Relaxed point defects in Li8TaNb7O24 (R3)

Each is one defect in a periodic cell, named by the atoms that it adds and removes. Nearby atoms may have rearranged, and its site needn't be the most stable one. Unless it was free, the lattice is the bulk crystal's, which may come from another functional.

Ti in place of one Ta atom (Li32Nb28O96Ta3Ti, charge -1), loosely relaxed in r2SCAN:
160
Lattice="0 11.8638 4.6246 10.2743 -5.9319 4.6246 10.2743 5.9319 -4.6246" pbc="T T T"
Nb 12.838 4.446 -3.077
Nb 7.711 4.454 -3.076
Nb 10.282 8.891 -3.077
O 7.025 3.026 -1.635
O 12.156 3.031 -1.626
O 9.285 4.565 -1.639
O 14.415 4.573 -1.637
O 6.818 5.757 -1.632
O 11.951 5.765 -1.642
O 9.583 7.473 -1.636
O 11.845 9.015 -1.628
O 9.379 10.203 -1.641
Nb 2.565 1.473 -0.77
Nb 17.994 1.484 -0.769
Nb 10.277 5.933 -0.764
Nb 10.272 14.841 -0.77
Nb 7.689 1.485 -0.745
Nb 12.859 1.497 -0.747
Nb 5.144 5.915 -0.747
Nb 15.422 5.916 -0.745
Nb 7.719 10.397 -0.745
Nb 12.828 10.386 -0.746
Li 7.695 4.446 -0.051
Li 12.852 4.44 -0.051
Li 10.279 8.908 -0.051
O 3.251 0.051 0.668
O 8.39 0.062 0.685
O 13.525 0.051 0.673
O 18.666 0.059 0.671
O 0.989 1.599 0.67
O 6.136 1.627 0.687
O 11.264 1.594 0.676
O 16.401 1.635 0.69
O 3.487 2.769 0.694
O 8.604 2.789 0.674
O 13.744 2.772 0.688
O 18.878 2.788 0.672
O 5.804 4.505 0.683
O 10.961 4.505 0.671
O 16.069 4.503 0.688
O 8.693 6.048 0.671
O 3.553 6.056 0.673
O 13.826 6.057 0.669
O 6.021 7.239 0.681
O 11.165 7.237 0.676
O 16.299 7.232 0.689
O 8.389 8.947 0.67
O 13.534 8.96 0.677
O 6.131 10.498 0.684
O 11.271 10.516 0.683
O 8.613 11.662 0.692
O 13.741 11.686 0.678
O 10.93 13.388 0.69
O 8.69 14.953 0.668
O 11.163 16.135 0.674
Nb 7.708 -1.488 1.554
Nb 12.841 -1.491 1.556
Ta 5.143 2.97 1.602
Nb 10.28 2.961 1.554
Ta 15.408 2.966 1.602
Nb 2.568 7.419 1.555
Nb 7.704 7.412 1.554
Nb 12.846 7.418 1.555
Nb 17.986 7.414 1.554
Nb 5.139 11.865 1.555
Ta 10.279 11.856 1.603
Nb 15.421 11.862 1.556
Li 2.585 1.49 2.243
Li 17.97 1.496 2.243
Li 10.276 5.936 2.237
Li 10.272 14.817 2.242
Li 7.698 1.501 2.26
Li 12.848 1.487 2.253
Li 5.138 5.93 2.253
Li 15.403 5.919 2.26
Li 7.726 10.382 2.261
Li 12.84 10.385 2.254
O 7.021 -2.899 2.99
O 12.165 -2.895 3.003
O 9.291 -1.373 2.982
O 14.421 -1.361 2.989
O 6.818 -0.174 2.998
O 11.952 -0.168 2.987
O 4.478 1.547 2.986
O 9.586 1.535 2.987
O 14.743 1.542 2.984
O 6.703 3.122 2.988
O 11.838 3.08 2.997
O 16.97 3.107 2.984
O 4.234 4.262 2.976
O 9.384 4.275 2.967
O 14.491 4.251 2.984
O 1.883 5.989 2.991
O 7.021 6.004 2.999
O 12.156 5.996 2.974
O 17.292 5.997 3.005
O 4.147 7.532 2.991
O 9.279 7.531 2.971
O 14.426 7.536 2.984
O 19.549 7.532 2.988
O 1.682 8.713 2.996
O 6.808 8.73 2.981
O 11.959 8.717 2.993
O 17.09 8.737 2.98
O 4.439 10.437 2.986
O 9.625 10.429 2.991
O 14.721 10.44 2.993
O 6.709 11.978 3.003
O 11.842 11.999 2.981
O 16.974 11.984 3.001
O 9.37 13.149 2.979
O 4.251 13.17 2.984
O 14.516 13.176 2.985
Nb 10.275 -0.005 3.861
Nb 7.748 4.49 3.894
Nb 12.791 4.464 3.894
Nb 10.291 8.844 3.895
Nb 5.137 8.903 3.863
Nb 15.419 8.898 3.862
Li 7.688 -1.491 4.575
Li 12.856 -1.503 4.578
Li 5.15 2.969 4.58
Li 10.287 3.001 4.605
Li 15.403 2.973 4.58
Li 2.548 7.413 4.578
Li 7.73 7.385 4.6
Li 12.805 7.404 4.61
Li 17.997 7.402 4.575
Li 5.141 11.882 4.575
Li 10.273 11.85 4.58
Li 15.423 11.882 4.578
O 10.962 -1.426 5.305
O 8.691 0.108 5.302
O 11.161 1.305 5.308
O 8.393 3 5.282
O 13.523 3.027 5.304
O 6.131 4.57 5.303
O 11.277 4.623 5.299
O 8.637 5.714 5.302
O 13.752 5.765 5.289
O 5.826 7.475 5.305
O 10.903 7.46 5.303
O 16.107 7.474 5.303
O 3.555 9.013 5.305
O 8.669 9.025 5.277
O 13.833 9.011 5.305
O 6.02 10.21 5.308
O 11.165 10.196 5.308
O 16.301 10.204 5.309
Ti 10.276 5.929 6.162
Li 10.274 0.002 6.872
Li 7.764 4.488 6.865
Li 12.786 4.482 6.857
Li 10.289 8.823 6.864
Li 5.139 8.903 6.873
Li 15.414 8.899 6.873
O 9.63 4.501 7.589
O 11.836 6.092 7.587
O 9.354 7.208 7.586
Li 10.273 5.933 9.083

W in place of one Ta atom (Li16Nb14O48TaW, charge -1, atomic moments summing to 1.9 μB), loosely relaxed in r2SCAN:
80
Lattice="-5.1372 -8.8978 0 -10.2743 0 0 0 -5.9319 -9.2493" pbc="T T T"
O -14.423 -13.214 -8.571
O -9.291 -13.196 -8.581
O -11.877 -12.088 -8.634
O -6.799 -12.042 -8.573
O -9.673 -10.38 -8.602
O -4.43 -10.318 -8.579
O -11.877 -8.767 -8.589
O -6.713 -8.805 -8.574
O -9.397 -7.603 -8.569
O -4.255 -7.586 -8.572
O -7.063 -5.91 -8.605
O -1.883 -5.872 -8.573
Nb -5.135 -11.831 -7.674
Nb -2.577 -7.409 -7.693
W -10.244 -11.876 -7.586
Nb -7.687 -7.455 -7.647
Li -12.821 -13.361 -6.997
Li -7.699 -13.316 -7.006
Li -10.271 -8.911 -6.96
Li -5.137 -8.881 -6.985
O -11.236 -10.601 -6.359
O -13.83 -11.774 -6.258
O -8.697 -11.657 -6.35
O -5.988 -10.555 -6.261
O -8.4 -8.827 -6.26
O -3.258 -8.824 -6.257
O -11.261 -7.302 -6.267
O -6.142 -7.25 -6.291
O -8.614 -6.09 -6.272
O -3.447 -6.097 -6.271
O -5.765 -4.369 -6.315
O -0.699 -4.394 -6.258
Nb -12.876 -10.374 -5.366
Nb -10.281 -5.927 -5.385
Nb -7.676 -10.375 -5.323
Nb -5.091 -5.931 -5.329
Li -5.149 -11.86 -4.674
Li -7.687 -7.429 -4.677
Li -2.571 -7.44 -4.664
Li -10.261 -11.857 -4.639
O -9.284 -10.258 -3.955
O -14.422 -10.247 -3.952
O -11.917 -9.108 -3.991
O -6.785 -9.061 -3.955
O -4.477 -7.372 -3.97
O -9.575 -7.349 -3.952
O -6.735 -5.799 -3.97
O -4.259 -4.619 -3.953
O -7.015 -2.917 -3.96
O -1.923 -2.935 -3.998
O -11.852 -5.834 -3.949
O -9.392 -4.622 -3.94
Nb -10.261 -8.873 -3.054
Nb -7.711 -4.444 -3.07
Ta -5.128 -8.903 -2.995
Nb -2.554 -4.486 -3.024
Li -7.7 -10.39 -2.359
Li -12.846 -10.349 -2.363
Li -10.278 -5.921 -2.35
Li -5.134 -5.941 -2.348
O -13.847 -8.748 -1.679
O -11.178 -7.616 -1.674
O -6.05 -7.599 -1.657
O -11.277 -4.28 -1.673
O -3.478 -3.125 -1.651
O -0.678 -1.424 -1.663
O -8.698 -8.798 -1.633
O -8.393 -5.867 -1.63
O -3.271 -5.854 -1.633
O -6.126 -4.338 -1.641
O -8.586 -3.148 -1.627
O -5.833 -1.435 -1.64
Nb -5.144 -2.965 -0.761
Nb -12.819 -7.381 -0.686
Nb -7.742 -7.409 -0.726
Nb -10.24 -2.965 -0.705
Li -10.304 -8.896 -0.06
Li -15.391 -8.895 -0.031
Li -12.81 -4.465 -0.049
Li -7.715 -4.477 -0.049

W in place of one Ta atom (Li16Nb14O48TaW, charge -2, atomic moments summing to 0.9 μB), loosely relaxed in r2SCAN:
80
Lattice="-5.1372 -8.8978 0 -10.2743 0 0 0 -5.9319 -9.2493" pbc="T T T"
O -14.431 -13.216 -8.568
O -9.29 -13.189 -8.57
O -11.88 -12.083 -8.63
O -6.797 -12.039 -8.572
O -9.693 -10.39 -8.637
O -4.421 -10.318 -8.58
O -11.883 -8.766 -8.586
O -6.705 -8.817 -8.571
O -9.4 -7.593 -8.573
O -4.256 -7.58 -8.577
O -7.083 -5.917 -8.63
O -1.883 -5.869 -8.574
Nb -5.127 -11.826 -7.669
Nb -2.579 -7.406 -7.691
W -10.251 -11.883 -7.568
Nb -7.685 -7.475 -7.614
Li -12.817 -13.369 -7
Li -7.708 -13.306 -7
Li -10.264 -8.916 -6.976
Li -5.145 -8.871 -6.977
O -8.704 -11.626 -6.376
O -11.236 -10.604 -6.37
O -13.825 -11.781 -6.261
O -5.978 -10.553 -6.258
O -8.413 -8.823 -6.262
O -3.261 -8.822 -6.261
O -11.255 -7.308 -6.273
O -6.143 -7.224 -6.313
O -8.617 -6.083 -6.265
O -3.434 -6.099 -6.266
O -5.768 -4.368 -6.313
O -0.704 -4.396 -6.26
Nb -12.882 -10.368 -5.356
Nb -10.288 -5.929 -5.383
Nb -7.664 -10.383 -5.298
Nb -5.076 -5.925 -5.301
Li -5.161 -11.86 -4.672
Li -7.68 -7.432 -4.692
Li -2.578 -7.441 -4.656
Li -10.251 -11.863 -4.641
O -9.285 -10.261 -3.953
O -11.91 -9.111 -3.997
O -6.79 -9.051 -3.959
O -4.489 -7.388 -3.982
O -9.565 -7.347 -3.954
O -6.741 -5.805 -3.964
O -4.266 -4.619 -3.953
O -1.948 -2.955 -4.032
O -7.007 -2.922 -3.968
O -14.421 -10.26 -3.949
O -11.841 -5.85 -3.947
O -9.39 -4.617 -3.945
Nb -7.712 -4.441 -3.07
Nb -10.253 -8.864 -3.047
Ta -5.133 -8.923 -2.972
Nb -2.546 -4.508 -2.991
Li -7.696 -10.398 -2.369
Li -12.851 -10.341 -2.361
Li -5.123 -5.948 -2.356
Li -10.286 -5.909 -2.344
O -13.849 -8.734 -1.704
O -11.164 -7.613 -1.665
O -6.048 -7.589 -1.653
O -11.28 -4.247 -1.703
O -0.688 -1.415 -1.671
O -8.694 -8.799 -1.631
O -8.398 -5.868 -1.632
O -3.277 -5.858 -1.628
O -6.12 -4.345 -1.644
O -8.566 -3.149 -1.63
O -3.485 -3.121 -1.647
O -5.837 -1.438 -1.645
Nb -5.151 -2.965 -0.76
Nb -12.809 -7.392 -0.662
Nb -7.739 -7.405 -0.722
Nb -10.213 -2.963 -0.675
Li -12.8 -4.466 -0.065
Li -15.388 -8.897 -0.043
Li -10.314 -8.888 -0.047
Li -7.721 -4.477 -0.044

W in place of one Ta atom (Li16Nb14O48TaW, atomic moments summing to 0.9 μB), loosely relaxed in r2SCAN:
80
Lattice="-5.1372 -8.8978 0 -10.2743 0 0 0 -5.9319 -9.2493" pbc="T T T"
O -14.417 -13.215 -8.578
O -9.317 -13.16 -8.55
O -6.812 -12.054 -8.573
O -11.897 -12.033 -8.573
O -9.68 -10.396 -8.618
O -4.443 -10.32 -8.577
O -11.858 -8.756 -8.582
O -6.713 -8.794 -8.573
O -9.39 -7.602 -8.574
O -4.25 -7.588 -8.566
O -7.059 -5.885 -8.599
O -1.89 -5.858 -8.586
Nb -5.131 -11.848 -7.694
Nb -7.688 -7.442 -7.654
Nb -2.572 -7.399 -7.696
W -10.268 -11.899 -7.622
Li -12.829 -13.371 -7.004
Li -7.697 -13.304 -6.972
Li -10.279 -8.896 -6.977
Li -5.137 -8.876 -7.002
O -8.731 -11.646 -6.354
O -13.827 -11.752 -6.269
O -11.186 -10.607 -6.316
O -6.021 -10.559 -6.271
O -8.403 -8.823 -6.264
O -3.245 -8.841 -6.266
O -11.267 -7.293 -6.264
O -6.145 -7.253 -6.289
O -8.612 -6.097 -6.266
O -3.451 -6.095 -6.273
O -5.783 -4.374 -6.321
O -0.686 -4.383 -6.257
Nb -12.861 -10.38 -5.382
Nb -10.279 -5.927 -5.38
Nb -7.669 -10.361 -5.343
Nb -5.1 -5.926 -5.338
Li -5.154 -11.872 -4.676
Li -7.693 -7.408 -4.695
Li -2.566 -7.423 -4.679
Li -10.265 -11.853 -4.646
O -14.416 -10.256 -3.967
O -11.932 -9.084 -3.965
O -6.791 -9.066 -3.967
O -4.475 -7.376 -3.983
O -6.727 -5.795 -3.965
O -4.257 -4.623 -3.956
O -7.014 -2.904 -3.956
O -1.933 -2.928 -4.008
O -9.282 -10.249 -3.948
O -9.579 -7.35 -3.947
O -11.848 -5.825 -3.945
O -9.386 -4.621 -3.939
Nb -10.267 -8.88 -3.068
Nb -7.706 -4.439 -3.071
Ta -5.119 -8.917 -3.036
Nb -2.555 -4.474 -3.033
Li -12.832 -10.37 -2.365
Li -7.702 -10.388 -2.365
Li -10.276 -5.909 -2.357
Li -5.12 -5.918 -2.384
O -13.846 -8.736 -1.686
O -6.034 -7.588 -1.682
O -11.284 -4.271 -1.675
O -0.665 -1.411 -1.674
O -8.701 -8.771 -1.612
O -11.157 -7.59 -1.631
O -8.389 -5.87 -1.627
O -3.258 -5.862 -1.631
O -6.125 -4.334 -1.642
O -8.584 -3.149 -1.623
O -3.475 -3.131 -1.645
O -5.825 -1.419 -1.633
Nb -7.682 -7.405 -0.77
Nb -5.145 -2.965 -0.762
Nb -12.819 -7.402 -0.723
Nb -10.244 -2.959 -0.715
Li -10.298 -8.906 -0.062
Li -2.55 -4.436 -0.071
Li -15.394 -8.909 -0.03
Li -7.725 -4.466 -0.045

W in place of one Ta atom (Li32Nb28O96Ta3W, charge +1), relaxed in r2SCAN:
160
Lattice="0 11.8638 4.6246 10.2743 -5.9319 4.6246 10.2743 5.9319 -4.6246" pbc="T T T"
Nb 12.843 4.446 -3.071
Nb 7.709 4.45 -3.07
Nb 10.28 8.895 -3.07
O 7.026 3.025 -1.638
O 12.16 3.029 -1.625
O 9.28 4.573 -1.633
O 14.417 4.573 -1.64
O 6.814 5.755 -1.632
O 11.948 5.756 -1.636
O 9.593 7.474 -1.63
O 11.846 9.018 -1.627
O 9.379 10.204 -1.644
Nb 7.692 1.49 -0.752
Nb 12.857 1.499 -0.75
Nb 5.148 5.915 -0.75
Nb 10.278 5.933 -0.755
Nb 15.417 5.914 -0.753
Nb 7.723 10.393 -0.752
Nb 2.577 1.499 -0.749
Nb 17.967 1.48 -0.748
Nb 12.828 10.384 -0.75
Nb 10.287 14.818 -0.749
Li 7.695 4.446 -0.047
Li 12.853 4.438 -0.047
Li 10.28 8.909 -0.047
O 3.242 0.048 0.66
O 13.521 0.047 0.665
O 8.392 0.058 0.673
O 18.668 0.061 0.676
O 0.99 1.597 0.675
O 6.125 1.626 0.672
O 11.273 1.607 0.687
O 16.411 1.614 0.668
O 3.465 2.772 0.674
O 8.607 2.786 0.676
O 13.759 2.767 0.686
O 18.885 2.781 0.665
O 5.793 4.494 0.682
O 10.964 4.509 0.688
O 16.076 4.493 0.673
O 8.696 6.045 0.689
O 3.553 6.061 0.664
O 13.828 6.059 0.672
O 6.03 7.224 0.691
O 11.161 7.237 0.693
O 16.302 7.236 0.676
O 8.386 8.946 0.672
O 13.517 8.959 0.687
O 6.126 10.498 0.671
O 11.268 10.531 0.682
O 8.619 11.673 0.678
O 13.747 11.684 0.669
O 10.945 13.407 0.67
O 8.693 14.963 0.66
O 11.161 16.134 0.68
Nb 7.707 -1.481 1.555
Nb 12.85 -1.485 1.554
Ta 5.122 2.957 1.581
Nb 10.28 2.968 1.559
Ta 15.43 2.952 1.58
Nb 2.569 7.41 1.554
Nb 7.71 7.41 1.56
Nb 12.842 7.413 1.559
Nb 17.98 7.411 1.554
Nb 5.144 11.861 1.554
Ta 10.281 11.882 1.581
Nb 15.413 11.866 1.554
Li 7.708 1.474 2.239
Li 15.422 5.94 2.239
Li 7.698 10.388 2.239
Li 2.57 1.481 2.255
Li 12.852 1.49 2.259
Li 17.986 1.487 2.255
Li 5.139 5.925 2.258
Li 10.276 5.935 2.263
Li 12.837 10.387 2.259
Li 10.272 14.834 2.255
O 7.032 -2.916 2.986
O 12.148 -2.91 2.992
O 9.278 -1.36 2.994
O 14.413 -1.362 2.988
O 6.814 -0.183 2.988
O 11.947 -0.175 2.983
O 4.474 1.542 2.973
O 9.587 1.543 2.996
O 14.755 1.55 2.981
O 6.704 3.084 2.96
O 11.842 3.098 3.02
O 16.977 3.105 2.97
O 4.236 4.247 2.974
O 9.384 4.274 3.01
O 14.524 4.268 2.955
O 1.888 5.995 2.989
O 7.034 5.992 3.022
O 12.158 5.995 3.016
O 17.303 5.997 2.993
O 4.144 7.539 2.986
O 9.278 7.534 3.014
O 14.42 7.533 2.994
O 19.559 7.548 2.984
O 1.677 8.734 2.985
O 6.814 8.727 2.989
O 11.945 8.713 3.017
O 17.088 8.721 2.99
O 4.456 10.442 2.996
O 9.592 10.449 2.963
O 14.73 10.439 2.989
O 6.704 11.988 2.991
O 11.829 12.005 2.979
O 16.994 11.978 2.99
O 4.23 13.169 2.98
O 9.37 13.155 2.966
O 14.519 13.168 2.984
Nb 10.279 0 3.867
Nb 7.693 4.42 3.856
Nb 12.88 4.451 3.857
Nb 5.139 8.898 3.867
Nb 10.26 8.927 3.857
Nb 15.416 8.901 3.867
Li 7.701 -1.486 4.574
Li 12.846 -1.487 4.571
Li 5.129 2.967 4.589
Li 10.26 2.955 4.563
Li 15.416 2.955 4.588
Li 2.566 7.414 4.571
Li 7.712 7.431 4.568
Li 12.862 7.404 4.563
Li 17.987 7.409 4.574
Li 5.141 11.87 4.574
Li 10.283 11.869 4.589
Li 15.415 11.866 4.571
O 10.962 -1.425 5.304
O 8.695 0.123 5.303
O 11.161 1.307 5.309
O 8.385 3.039 5.31
O 13.507 3.04 5.305
O 6.151 4.576 5.306
O 11.207 4.637 5.341
O 13.724 5.74 5.314
O 8.684 5.766 5.347
O 10.927 7.387 5.342
O 5.828 7.474 5.304
O 16.093 7.47 5.303
O 3.558 9.014 5.304
O 8.712 9.014 5.311
O 13.832 9.01 5.305
O 6.032 10.199 5.307
O 11.161 10.174 5.311
O 16.302 10.203 5.308
W 10.277 5.931 6.228
Li 10.275 0.004 6.871
Li 7.713 4.433 6.898
Li 12.858 4.465 6.904
Li 5.14 8.9 6.872
Li 10.257 8.91 6.902
Li 15.413 8.899 6.871
O 9.632 4.534 7.579
O 11.805 6.075 7.577
O 9.382 7.19 7.573
Li 10.275 5.931 9.229

Mo in place of one Nb atom (Li16MoNb13O48Ta2, charge -1, atomic moments summing to 1.9 μB), loosely relaxed in r2SCAN:
80
Lattice="-5.1372 -8.8978 0 -10.2743 0 0 0 -5.9319 -9.2493" pbc="T T T"
O -9.369 -7.64 -8.654
O -14.442 -13.223 -8.588
O -9.284 -13.223 -8.573
O -11.94 -12.067 -8.564
O -6.814 -12.041 -8.578
O -9.621 -10.362 -8.588
O -4.445 -10.329 -8.568
O -11.866 -8.767 -8.583
O -6.709 -8.778 -8.594
O -4.233 -7.583 -8.57
O -7.097 -5.905 -8.614
O -1.867 -5.87 -8.581
Nb -5.137 -11.863 -7.697
Nb -2.564 -7.398 -7.689
Ta -10.265 -11.877 -7.644
Mo -7.664 -7.443 -7.612
Li -7.704 -13.332 -6.988
Li -10.242 -8.896 -7.011
Li -5.136 -8.882 -7.026
Li -7.684 -4.48 -6.971
O -13.827 -11.757 -6.261
O -8.714 -11.718 -6.285
O -11.183 -10.56 -6.291
O -6.026 -10.56 -6.271
O -8.344 -8.83 -6.277
O -3.262 -8.844 -6.264
O -11.262 -7.32 -6.256
O -6.077 -7.227 -6.323
O -8.643 -6.141 -6.322
O -3.417 -6.104 -6.252
O -5.799 -4.376 -6.266
O -0.688 -4.388 -6.258
Nb -12.858 -10.376 -5.382
Nb -7.677 -10.37 -5.354
Nb -10.282 -5.938 -5.386
Nb -5.103 -5.945 -5.35
Li -10.252 -11.884 -4.662
Li -5.138 -11.872 -4.657
Li -7.685 -7.425 -4.667
Li -2.575 -7.416 -4.675
O -9.292 -10.258 -3.963
O -14.421 -10.247 -3.956
O -11.946 -9.078 -3.952
O -6.801 -9.077 -3.955
O -9.573 -7.369 -3.961
O -4.478 -7.375 -3.966
O -6.723 -5.813 -3.973
O -9.367 -4.648 -3.97
O -7.012 -2.907 -3.959
O -1.899 -2.909 -3.965
O -11.845 -5.814 -3.946
O -4.229 -4.621 -3.937
Nb -10.272 -8.892 -3.07
Nb -7.694 -4.442 -3.07
Ta -5.131 -8.909 -3.021
Nb -2.545 -4.458 -3.01
Li -12.849 -10.371 -2.354
Li -7.704 -10.406 -2.356
Li -10.281 -5.893 -2.357
Li -5.115 -5.938 -2.355
O -13.857 -8.741 -1.683
O -6.051 -7.595 -1.672
O -8.6 -3.171 -1.674
O -0.685 -1.405 -1.674
O -8.695 -8.789 -1.636
O -11.155 -7.596 -1.644
O -8.395 -5.888 -1.648
O -3.25 -5.885 -1.625
O -6.129 -4.354 -1.649
O -11.275 -4.302 -1.642
O -3.491 -3.141 -1.632
O -5.828 -1.419 -1.636
Nb -7.723 -7.415 -0.752
Nb -12.804 -7.436 -0.709
Nb -5.186 -2.965 -0.728
Nb -10.226 -2.914 -0.691
Li -12.818 -4.462 -0.063
Li -7.732 -4.446 -0.054
Li -10.237 -0.021 -0.034
Li -5.151 -0.018 -0.027

Mo in place of one Nb atom (Li16MoNb13O48Ta2, charge -3, atomic moments summing to 1.9 μB), loosely relaxed in r2SCAN:
80
Lattice="-5.1372 -8.8978 0 -10.2743 0 0 0 -5.9319 -9.2493" pbc="T T T"
O -14.398 -13.247 -8.595
O -9.315 -13.205 -8.588
O -11.931 -12.036 -8.581
O -6.823 -12.024 -8.6
O -9.586 -10.349 -8.59
O -4.48 -10.342 -8.601
O -11.837 -8.821 -8.605
O -6.727 -8.765 -8.564
O -9.381 -7.611 -8.599
O -4.245 -7.577 -8.583
O -6.98 -5.863 -8.619
O -1.934 -5.891 -8.632
Ta -10.275 -11.857 -7.66
Nb -5.137 -11.949 -7.595
Nb -2.505 -7.468 -7.594
Nb -7.737 -7.321 -7.649
Li -12.871 -13.328 -6.957
Li -10.267 -8.858 -6.993
Li -5.131 -8.912 -7.019
Li -2.535 -4.483 -6.972
O -11.289 -7.246 -6.358
O -8.698 -11.756 -6.29
O -13.832 -11.692 -6.297
O -11.147 -10.563 -6.289
O -6.046 -10.534 -6.271
O -8.4 -8.87 -6.278
O -3.272 -8.842 -6.273
O -6.104 -7.312 -6.268
O -8.557 -6.147 -6.321
O -3.482 -6.089 -6.263
O -5.822 -4.386 -6.282
O -0.678 -4.359 -6.308
Nb -7.711 -10.378 -5.374
Nb -5.149 -5.936 -5.368
Nb -12.796 -10.371 -5.3
Mo -10.27 -5.94 -5.234
Li -15.381 -11.899 -4.698
Li -7.743 -7.401 -4.675
Li -2.552 -7.417 -4.674
Li -5.158 -2.984 -4.632
O -9.262 -10.31 -3.958
O -14.449 -10.247 -3.955
O -11.963 -9.066 -3.958
O -6.798 -9.072 -3.953
O -9.648 -7.431 -4.017
O -4.446 -7.38 -3.958
O -11.9 -5.773 -3.967
O -9.327 -4.634 -3.983
O -7.046 -2.915 -3.987
O -1.86 -2.912 -3.96
O -6.694 -5.839 -3.948
O -4.273 -4.626 -3.947
Nb -2.588 -4.42 -3.054
Nb -10.236 -8.951 -3.006
Ta -5.139 -8.892 -3.038
Nb -7.692 -4.481 -2.993
Li -12.814 -10.397 -2.356
Li -10.262 -5.945 -2.376
Li -5.151 -5.895 -2.367
Li -7.719 -10.371 -2.333
O -13.836 -8.778 -1.668
O -8.703 -8.717 -1.69
O -11.183 -7.559 -1.664
O -6.014 -7.606 -1.664
O -8.405 -5.871 -1.655
O -11.251 -4.349 -1.656
O -6.117 -4.289 -1.665
O -8.618 -3.131 -1.654
O -0.679 -1.422 -1.658
O -3.263 -5.878 -1.642
O -3.448 -3.137 -1.627
O -5.835 -1.424 -1.64
Nb -12.84 -7.41 -0.752
Nb -7.66 -7.404 -0.674
Nb -10.29 -2.974 -0.743
Nb -5.118 -2.955 -0.635
Li -10.235 -8.917 -0.046
Li -2.613 -4.454 -0.038
Li -7.682 -4.428 -0.016
Li -0.018 -0.013 -0.002

Mo in place of one Nb atom (Li16MoNb13O48Ta2, charge -2, atomic moments summing to 2.8 μB), loosely relaxed in r2SCAN:
80
Lattice="-5.1372 -8.8978 0 -10.2743 0 0 0 -5.9319 -9.2493" pbc="T T T"
O -7.07 -5.87 -8.665
O -14.452 -13.217 -8.593
O -9.284 -13.228 -8.578
O -11.933 -12.04 -8.569
O -6.82 -12.034 -8.584
O -9.613 -10.366 -8.586
O -4.43 -10.333 -8.566
O -11.864 -8.772 -8.578
O -6.656 -8.791 -8.625
O -9.364 -7.645 -8.645
O -4.221 -7.573 -8.577
O -1.858 -5.869 -8.585
Nb -5.142 -11.862 -7.696
Nb -2.562 -7.395 -7.69
Ta -10.262 -11.884 -7.636
Mo -7.697 -7.423 -7.558
Li -12.823 -13.379 -6.993
Li -7.707 -13.333 -6.977
Li -10.239 -8.894 -6.999
Li -5.166 -8.874 -7.04
O -13.82 -11.762 -6.262
O -8.721 -11.737 -6.282
O -11.185 -10.556 -6.29
O -6.011 -10.56 -6.263
O -8.352 -8.888 -6.277
O -3.271 -8.847 -6.27
O -11.263 -7.319 -6.255
O -6.101 -7.208 -6.322
O -8.666 -6.102 -6.308
O -3.416 -6.108 -6.255
O -5.81 -4.377 -6.278
O -0.701 -4.368 -6.262
Nb -12.863 -10.376 -5.387
Nb -10.293 -5.922 -5.374
Nb -7.671 -10.385 -5.338
Nb -5.104 -5.942 -5.336
Li -10.249 -11.886 -4.661
Li -5.155 -11.873 -4.652
Li -7.691 -7.434 -4.674
Li -2.57 -7.402 -4.672
O -14.419 -10.252 -3.956
O -9.295 -10.262 -3.963
O -11.947 -9.073 -3.964
O -6.797 -9.076 -3.954
O -9.559 -7.373 -3.965
O -4.482 -7.384 -3.976
O -6.733 -5.816 -3.973
O -9.372 -4.638 -3.964
O -7.012 -2.907 -3.964
O -11.85 -5.811 -3.939
O -4.242 -4.621 -3.948
O -1.904 -2.923 -3.949
Nb -10.272 -8.888 -3.076
Nb -7.692 -4.437 -3.066
Ta -5.128 -8.917 -3.01
Nb -2.574 -4.469 -2.963
Li -10.289 -5.89 -2.373
Li -5.102 -5.941 -2.354
Li -12.846 -10.368 -2.345
Li -2.572 -1.532 -2.349
O -13.862 -8.741 -1.687
O -11.129 -7.582 -1.671
O -6.053 -7.589 -1.677
O -8.403 -5.892 -1.654
O -6.128 -4.368 -1.668
O -8.593 -3.17 -1.669
O -5.814 -1.421 -1.663
O -0.685 -1.406 -1.671
O -8.681 -8.792 -1.642
O -3.249 -5.883 -1.63
O -11.254 -4.305 -1.646
O -3.475 -3.15 -1.614
Nb -7.724 -7.412 -0.757
Nb -12.767 -7.464 -0.678
Nb -5.223 -2.97 -0.711
Nb -10.229 -2.919 -0.678
Li -2.556 -4.456 -0.077
Li -10.287 -8.921 -0.049
Li -7.723 -4.423 -0.033
Li -10.224 -0.02 -0.032
